Relaxed point defects in CdGaSbTe (R3m)

Each is one defect in a periodic cell, named by the atoms that it adds and removes. Nearby atoms may have rearranged, and its site needn't be the most stable one. Unless it was free, the lattice is the bulk crystal's, which may come from another functional.

One interstitial Ga atom (Cd12Ga13Sb12Te12, charge +3), relaxed in r2SCAN+rVV10:
49
Lattice="-8.8374 2.5511 -7.4103 -2.2094 -8.929 -7.4103 -11.0468 1.2756 7.4103" pbc="T T T"
Sb -11.034 -6.416 -11.965
Ga -11.003 -3.856 -11.231
Te -11.036 -3.91 -8.595
Te -15.402 -3.731 -8.562
Te -6.766 -3.717 -8.597
Te -8.966 0.063 -8.636
Te -4.392 -7.587 -8.547
Cd -8.834 -5.15 -7.376
Cd -13.261 -5.095 -7.409
Cd -17.592 -4.987 -7.387
Cd -21.972 -4.999 -7.29
Cd -4.576 -4.849 -7.338
Cd -11.051 -1.463 -7.309
Cd -6.539 -1.269 -7.298
Sb -13.172 -5.095 -4.654
Sb -19.853 -1.359 -4.667
Sb -4.424 -5.207 -4.628
Sb -17.674 -5.115 -4.626
Sb -8.822 -5.131 -4.626
Sb -15.429 -1.277 -4.564
Sb -11.022 -1.288 -4.568
Sb -6.665 -1.263 -4.57
Sb -13.222 2.518 -4.516
Ga -15.401 -6.277 -3.908
Ga -4.48 -2.663 -3.924
Ga -11.006 -6.396 -3.813
Ga -6.65 -6.398 -3.788
Ga -17.629 -2.568 -3.827
Ga -13.224 -2.566 -3.813
Ga -8.835 -2.604 -3.803
Ga -15.451 1.263 -3.795
Ga -6.593 1.28 -3.784
Ga -11.013 1.247 -3.749
Ga -2.313 -1.193 -1.995
Te -11.004 -6.375 -1.176
Te -13.319 -2.628 -1.154
Te -4.42 -2.6 -1.166
Te -8.897 -2.521 -1.169
Te -6.592 1.248 -1.153
Te -11.058 1.266 -1.102
Te -15.549 1.38 -1.144
Cd -13.339 -0.014 -0.201
Cd -11.063 -3.84 -0.004
Cd -8.808 0.014 0.012
Cd -6.833 -3.813 0.122
Cd -4.469 0.051 0.163
Sb -13.224 -0.056 2.728
Sb -8.775 0.005 2.764
Ga -10.933 -1.36 3.455

One interstitial Ga atom (Cd12Ga13Sb12Te12, charge +2, atomic moments summing to 0.6 μB), relaxed in r2SCAN+rVV10:
49
Lattice="-8.8374 2.5511 -7.4103 -2.2094 -8.929 -7.4103 -11.0468 1.2756 7.4103" pbc="T T T"
Sb -11.041 -6.398 -11.983
Ga -11.021 -3.842 -11.229
Te -4.409 -7.584 -8.562
Te -11.031 -3.869 -8.587
Te -15.43 -3.785 -8.563
Te -6.706 -3.785 -8.58
Te -8.852 0.001 -8.588
Cd -13.244 -5.082 -7.4
Cd -8.839 -5.135 -7.377
Cd -17.632 -5.026 -7.388
Cd -21.999 -5.031 -7.316
Cd -4.503 -4.911 -7.338
Cd -11.04 -1.405 -7.315
Cd -15.635 -1.302 -7.307
Cd -6.527 -1.308 -7.32
Sb -4.43 -5.176 -4.61
Sb -17.695 -5.091 -4.628
Sb -13.206 -5.089 -4.643
Sb -8.836 -5.124 -4.623
Sb -19.87 -1.331 -4.648
Sb -15.451 -1.276 -4.572
Sb -11.039 -1.28 -4.57
Sb -6.672 -1.273 -4.583
Sb -13.238 2.528 -4.54
Ga -15.444 -6.296 -3.915
Ga -4.484 -2.624 -3.893
Ga -11.03 -6.388 -3.819
Ga -6.652 -6.393 -3.796
Ga -17.656 -2.555 -3.821
Ga -13.241 -2.559 -3.815
Ga -8.849 -2.593 -3.809
Ga -15.46 1.27 -3.803
Ga -11.022 1.263 -3.77
Ga -6.609 1.275 -3.802
Ga -2.25 -1.238 -1.974
Te -11.022 -6.371 -1.177
Te -13.287 -2.598 -1.156
Te -8.872 -2.531 -1.166
Te -6.603 1.263 -1.161
Te -4.453 -2.593 -1.141
Te -15.51 1.342 -1.145
Te -11.023 1.285 -1.12
Cd -13.281 0.002 -0.158
Cd -11.051 -3.834 0.006
Cd -8.8 0.008 0.014
Cd -4.462 0.045 0.128
Sb -13.252 -0.026 2.718
Sb -8.795 0.006 2.769
Ga -10.965 -1.335 3.487

One interstitial Ga atom (Cd23Ga24Sb23Te23, charge +1), relaxed in r2SCAN+rVV10:
93
Lattice="0 2.5511 14.8205 13.2561 -2.5511 7.4103 11.0468 11.4801 0" pbc="T T T"
Sb 4.39 0.016 2.77
Sb 6.62 3.82 2.785
Sb 13.216 7.656 2.781
Sb 11.038 11.464 2.786
Sb 8.815 7.644 2.921
Ga 8.821 2.535 3.578
Ga 4.395 2.554 3.572
Ga 6.574 6.352 3.618
Ga 11.04 6.35 3.614
Ga 13.241 10.197 3.581
Te 11.04 -1.274 6.24
Te 8.839 2.528 6.229
Te 13.252 2.542 6.24
Te 4.437 2.557 6.224
Te 15.461 6.378 6.235
Te 13.255 10.206 6.237
Te 17.669 10.194 6.236
Te 6.607 6.358 6.271
Te 11.058 6.358 6.267
Te 8.828 10.217 6.255
Cd 13.243 -2.535 7.421
Cd 2.223 1.286 7.358
Cd 6.628 1.266 7.402
Cd 11.048 1.271 7.408
Cd 15.456 1.27 7.413
Cd 4.391 5.089 7.42
Cd 8.834 5.07 7.384
Cd 13.269 5.082 7.418
Cd 17.649 5.086 7.423
Cd 11.045 8.927 7.375
Cd 15.459 8.926 7.403
Cd 19.881 8.95 7.422
Sb 2.301 1.338 10.134
Sb 6.637 1.253 10.179
Sb 11.054 1.253 10.181
Sb 15.451 1.278 10.186
Sb 8.827 4.985 10.162
Sb 4.419 5.106 10.191
Sb 13.241 5.089 10.188
Sb 17.653 5.097 10.201
Sb 11.069 8.915 10.16
Sb 15.457 8.924 10.177
Sb 19.865 8.922 10.195
Ga 8.828 7.524 10.904
Ga 11.148 11.549 10.89
Ga 8.839 -0.011 10.989
Ga 13.25 -0.018 10.985
Ga 6.59 3.785 10.999
Ga 11.056 3.782 10.999
Ga 15.438 3.816 10.999
Ga 2.207 3.856 11
Ga 13.267 7.627 11
Ga 17.654 7.643 11.001
Ga 22.072 7.671 11.014
Ga 15.484 11.46 10.982
Ga 8.824 10.202 11.971
Te 8.817 0 13.647
Te 13.255 0.001 13.642
Te 8.835 7.646 13.643
Te 11.04 11.485 13.635
Te 15.437 11.494 13.632
Te 2.199 3.821 13.654
Te 6.627 3.831 13.65
Te 11.035 3.827 13.652
Te 15.456 3.825 13.653
Te 13.255 7.652 13.652
Te 17.662 7.655 13.657
Cd 8.829 2.547 14.812
Cd 13.249 2.549 14.815
Cd 4.414 2.558 14.815
Cd 6.61 6.372 14.829
Cd 11.066 6.365 14.83
Cd 15.458 6.371 14.819
Cd 19.871 6.377 14.796
Cd 13.258 10.191 14.825
Cd 17.644 10.213 14.785
Cd 22.084 10.22 14.788
Cd 8.836 10.203 15.023
Sb 8.815 2.549 17.582
Sb 13.254 2.551 17.589
Sb 11.031 6.371 17.602
Sb 15.439 6.378 17.592
Sb 19.844 6.359 17.583
Sb 22.081 10.245 17.572
Sb 17.563 10.258 17.564
Ga 19.759 8.991 18.32
Ga 6.591 1.309 18.402
Ga 11.029 1.307 18.408
Ga 13.236 5.093 18.406
Ga 17.627 5.089 18.414
Ga 15.403 8.913 18.401
Te 17.665 5.096 21.067
Te 19.869 8.93 21.059
